Relaxed crystal structures

Mg2As2O7 (C2/c), relaxed in r2SCAN:
{"group": "C2/c", "cell": {"a": 6.898, "b": 8.443, "c": 9.667, "beta": 107.24}, "sites": [["Mg", "8f", 0.9709, 0.315, 0.511], ["As", "8f", 0.2137, 0.0062, 0.2037], ["O", "4e", 0, 0.0679, 0.25], ["O", "8f", 0.3944, 0.9922, 0.3636], ["O", "8f", 0.2471, 0.165, 0.1094], ["O", "8f", 0.1792, 0.8428, 0.1055]]}

Ca2As2O7 (C2/c), relaxed in r2SCAN:
{"group": "C2/c", "cell": {"a": 7.047, "b": 9.31, "c": 9.801, "beta": 101.29}, "sites": [["Ca", "8f", 1.0011, 0.3062, 0.4927], ["As", "8f", 0.224, 0.009, 0.2052], ["O", "4e", 0, 0.0488, 0.25], ["O", "8f", 0.3781, 1.0021, 0.3575], ["O", "8f", 0.2472, 0.1543, 0.1101], ["O", "8f", 0.2181, 0.8564, 0.1145]]}

Si2O(BO3)2 (R-3), relaxed in r2SCAN:
{"group": "R-3", "cell": {"a": 4.72, "c": 22.62}, "sites": [["B", "6c", 0, 0, 0.4271], ["Si", "6c", 0, 0, 0.0712], ["O", "3a", 0, 0, 0], ["O", "18f", 0.2806, 0.3551, 0.094]]}

Mg2As2O7 (P21), relaxed in r2SCAN:
{"group": "P2_1", "cell": {"a": 4.798, "b": 10.185, "c": 5.402, "beta": 98.43}, "sites": [["Mg", "2a", 0.8534, 0.349, 0.8762], ["Mg", "2a", 0.0933, 0.6743, 0.6273], ["As", "2a", 0.3913, 0.4021, 0.3832], ["As", "2a", 0.6692, 0.6261, 0.0454], ["O", "2a", 0.5742, 0.4736, 0.16], ["O", "2a", 0.2677, 0.5062, 0.5699], ["O", "2a", 0.8433, 0.5543, 0.8323], ["O", "2a", 0.1276, 0.3202, 0.2079], ["O", "2a", 0.8806, 0.708, 0.2675], ["O", "2a", 0.6403, 0.3051, 0.5357], ["O", "2a", 0.3694, 0.7068, 0.9553]]}

Ca2As2O7 (P21), relaxed in r2SCAN:
{"group": "P2_1", "cell": {"a": 4.902, "b": 11.192, "c": 5.747, "beta": 95.53}, "sites": [["Ca", "2a", 0.896, 0.349, 0.8455], ["Ca", "2a", 0.1009, 0.6511, 0.6504], ["As", "2a", 0.3689, 0.3821, 0.3955], ["As", "2a", 0.6414, 0.6123, 0.0908], ["O", "2a", 0.5414, 0.4806, 0.2245], ["O", "2a", 0.2152, 0.4538, 0.6023], ["O", "2a", 0.7949, 0.5514, 0.8711], ["O", "2a", 0.1403, 0.3137, 0.2066], ["O", "2a", 0.8603, 0.6828, 0.2847], ["O", "2a", 0.6243, 0.2953, 0.5089], ["O", "2a", 0.3639, 0.6913, 1.0004]]}

Ca2As2O7 (P-1), relaxed in r2SCAN:
{"group": "P-1", "cell": {"a": 6.636, "b": 6.97, "c": 6.996, "alpha": 85.73, "beta": 63.05, "gamma": 82.4}, "sites": [["Ca", "2i", 0.2352, 0.4444, 0.241], ["Ca", "2i", 0.2446, 0.8441, 0.8423], ["As", "2i", 0.2319, 0.9373, 0.3537], ["As", "2i", 0.2975, 0.3376, 0.7416], ["O", "2i", 0.05, 0.9134, 0.6272], ["O", "2i", 0.1475, 0.1819, 0.932], ["O", "2i", 0.16, 0.4488, 0.6063], ["O", "2i", 0.2496, 0.7773, 0.1807], ["O", "2i", 0.3604, 0.5085, 0.8614], ["O", "2i", 0.3781, 0.1281, 0.2585], ["O", "2i", 0.4539, 0.7911, 0.4351]]}

Ca2As2O7 (P41212), relaxed in r2SCAN:
{"group": "P4_12_12", "cell": {"a": 6.915, "c": 12.324}, "sites": [["Ca", "8b", 0.8823, 0.3528, 0.1377], ["As", "8b", 0.9074, 0.1526, 0.6197], ["O", "4a", 0.3071, 0.3071, 0], ["O", "8b", 0.0657, 0.9723, 0.6278], ["O", "8b", 0.0497, 0.3373, 0.5783], ["O", "8b", 0.7037, 0.1366, 0.5483]]}
